Relaxed crystal structures

Th3Pd6As5 (Pmmn), relaxed in r2SCAN:
{"group": "Pmmn", "origin": 2, "cell": {"a": 4.149, "b": 12.831, "c": 10.129}, "sites": [["Th", "2a", 0.25, 0.25, 0.2473], ["Th", "4e", 0.25, 0.5876, 0.2555], ["Pd", "2b", 0.25, 0.75, 0.0267], ["Pd", "2b", 0.25, 0.75, 0.5112], ["Pd", "4e", 0.25, 0.0831, 0.5036], ["Pd", "4e", 0.25, 0.568, 0.8907], ["As", "2a", 0.25, 0.25, 0.6566], ["As", "4e", 0.25, 0.1233, 0.9751], ["As", "4e", 0.25, 0.5834, 0.6489]]}

Zr4Cu4Si4As4H (P4mm), no spin, relaxed in r2SCAN:
{"group": "P4mm", "cell": {"a": 5.166, "c": 9.821}, "sites": [["Zr", "1a", 0, 0, 0.2784], ["Zr", "1b", 0.5, 0.5, 0.2784], ["Zr", "2c", 0.5, 0, 0.7178], ["As", "1a", 0, 0, 0.8094], ["As", "1b", 0.5, 0.5, 0.8207], ["As", "2c", 0.5, 0, 0.1794], ["Cu", "4d", 0.2501, 0.2501, 0.0002], ["Si", "4d", 0.2512, 0.2512, 0.4988], ["H", "1a", 0, 0, 0.0652]]}

ErCuAs2 (P4/nmm), relaxed in r2SCAN:
{"group": "P4/nmm", "origin": 2, "cell": {"a": 3.856, "c": 9.803}, "sites": [["Er", "2c", 0.25, 0.25, 0.2648], ["Cu", "2a", 0.75, 0.25, 0], ["As", "2b", 0.75, 0.25, 0.5], ["As", "2c", 0.25, 0.25, 0.8392]]}

SmAuAs2 (Pnma), relaxed in r2SCAN:
{"group": "Pnma", "cell": {"a": 20.804, "b": 4.009, "c": 4.101}, "sites": [["Sm", "4c", 0.1164, 0.25, 0.2252], ["Au", "4c", 0.2441, 0.25, 0.6624], ["As", "4c", 0.0023, 0.25, 0.6978], ["As", "4c", 0.3427, 0.25, 0.233]]}

ScMg15Cu16As16 (Pm), no spin, relaxed in r2SCAN:
{"group": "Pm", "cell": {"a": 13.412, "b": 7.898, "c": 7.393, "beta": 89.81}, "sites": [["Mg", "1a", 0.1071, 0, 0.0574], ["Sc", "1b", 0.1121, 0.5, 0.0579], ["Mg", "2c", 0.394, 0.2508, 0.559], ["Mg", "2c", 0.8936, 0.2495, 0.9422], ["Mg", "1a", 0.6075, 0, 0.4423], ["Mg", "1b", 0.6071, 0.5, 0.4428], ["Mg", "1a", 0.3604, 0, 0.1754], ["Mg", "1b", 0.3611, 0.5, 0.1767], ["Mg", "2c", 0.1435, 0.2485, 0.675], ["Mg", "2c", 0.6435, 0.25, 0.8271], ["Mg", "1a", 0.8584, 0, 0.3249], ["Mg", "1b", 0.8572, 0.5, 0.3251], ["Cu", "1a", 0.0667, 0, 0.4303], ["Cu", "1b", 0.0651, 0.5, 0.4383], ["Cu", "2c", 0.4358, 0.2494, 0.9314], ["Cu", "2c", 0.9354, 0.2503, 0.5687], ["Cu", "1a", 0.5673, 0, 0.0692], ["Cu", "1b", 0.5678, 0.5, 0.0691], ["Cu", "1a", 0.315, 0, 0.7998], ["Cu", "1b", 0.3129, 0.5, 0.8059], ["Cu", "2c", 0.1873, 0.2476, 0.305], ["Cu", "2c", 0.6857, 0.2501, 0.1986], ["Cu", "1a", 0.8159, 0, 0.697], ["Cu", "1b", 0.8167, 0.5, 0.6976], ["As", "1a", 0.2537, 0, 0.4796], ["As", "1b", 0.2527, 0.5, 0.4801], ["As", "2c", 0.2488, 0.2483, 0.982], ["As", "2c", 0.7483, 0.2505, 0.5191], ["As", "1a", 0.7539, 0, 0.0191], ["As", "1b", 0.754, 0.5, 0.0179], ["As", "1a", 0.501, 0, 0.7497], ["As", "1b", 0.4996, 0.5, 0.7504], ["As", "2c", 1.0017, 0.2523, 0.2476], ["As", "2c", 0.5005, 0.25, 0.2525], ["As", "1a", 0.001, 0, 0.7502], ["As", "1b", 0.0022, 0.5, 0.7541]]}

ScMg15Cu16As16H (Pm), no spin, relaxed in r2SCAN:
{"group": "Pm", "cell": {"a": 13.476, "b": 7.901, "c": 7.388, "beta": 90.3}, "sites": [["Mg", "1a", 0.1071, 0, 0.0574], ["Sc", "1b", 0.1125, 0.5, 0.0493], ["Mg", "2c", 0.3999, 0.2281, 0.538], ["Mg", "2c", 0.8922, 0.2486, 0.9366], ["Mg", "1a", 0.5894, 0, 0.4359], ["Mg", "1b", 0.6059, 0.5, 0.4314], ["Mg", "1a", 0.369, 0, 0.1878], ["Mg", "1b", 0.3625, 0.5, 0.1692], ["Mg", "2c", 0.1415, 0.2477, 0.669], ["Mg", "2c", 0.6423, 0.251, 0.8197], ["Mg", "1a", 0.8543, 0, 0.3211], ["Mg", "1b", 0.857, 0.5, 0.3171], ["Cu", "1a", 0.0577, 0, 0.4288], ["Cu", "1b", 0.0713, 0.5, 0.4278], ["Cu", "2c", 0.4306, 0.2553, 0.9158], ["Cu", "2c", 0.9333, 0.2487, 0.562], ["Cu", "1a", 0.5723, 0, 0.0721], ["Cu", "1b", 0.5729, 0.5, 0.0477], ["Cu", "1a", 0.3158, 0, 0.797], ["Cu", "1b", 0.3142, 0.5, 0.796], ["Cu", "2c", 0.1909, 0.2519, 0.301], ["Cu", "2c", 0.6897, 0.2507, 0.1902], ["Cu", "1a", 0.8121, 0, 0.6895], ["Cu", "1b", 0.818, 0.5, 0.6843], ["As", "1a", 0.2406, 0, 0.4792], ["As", "1b", 0.2576, 0.5, 0.4753], ["As", "2c", 0.2474, 0.2487, 0.9774], ["As", "2c", 0.7466, 0.2497, 0.5115], ["As", "1a", 0.7554, 0, 0.012], ["As", "1b", 0.7579, 0.5, 0.005], ["As", "1a", 0.5032, 0, 0.7645], ["As", "1b", 0.4976, 0.5, 0.7327], ["As", "2c", 0.0023, 0.2544, 0.243], ["As", "2c", 0.506, 0.2616, 0.2292], ["As", "1a", -0.0029, 0, 0.7503], ["As", "1b", 0.0032, 0.5, 0.7439], ["H", "1a", 0.4365, 0, 0.4247]]}

TbPdAs (Pnma), relaxed in r2SCAN:
{"group": "Pnma", "cell": {"a": 7.082, "b": 4.132, "c": 7.909}, "sites": [["Tb", "4c", 0.0297, 0.25, 0.1935], ["Pd", "4c", 0.144, 0.25, 0.5631], ["As", "4c", 0.2488, 0.25, 0.8811]]}

Tb2NiAs2 (P63/mmc), relaxed in r2SCAN:
{"group": "P6_3/mmc", "cell": {"a": 4.085, "c": 14.329}, "sites": [["Tb", "4f", "1/3", "2/3", 0.6175], ["Ni", "2b", 0, 0, 0.25], ["As", "2a", 0, 0, 0], ["As", "2c", "1/3", "2/3", 0.25]]}

ScNi4As2 (P42/mnm), relaxed in r2SCAN:
{"group": "P4_2/mnm", "cell": {"a": 7.045, "c": 3.711}, "sites": [["Sc", "2a", 0, 0, 0], ["Ni", "8i", 0.1548, 0.5892, 0], ["As", "4f", 0.2827, 0.2827, 0]]}
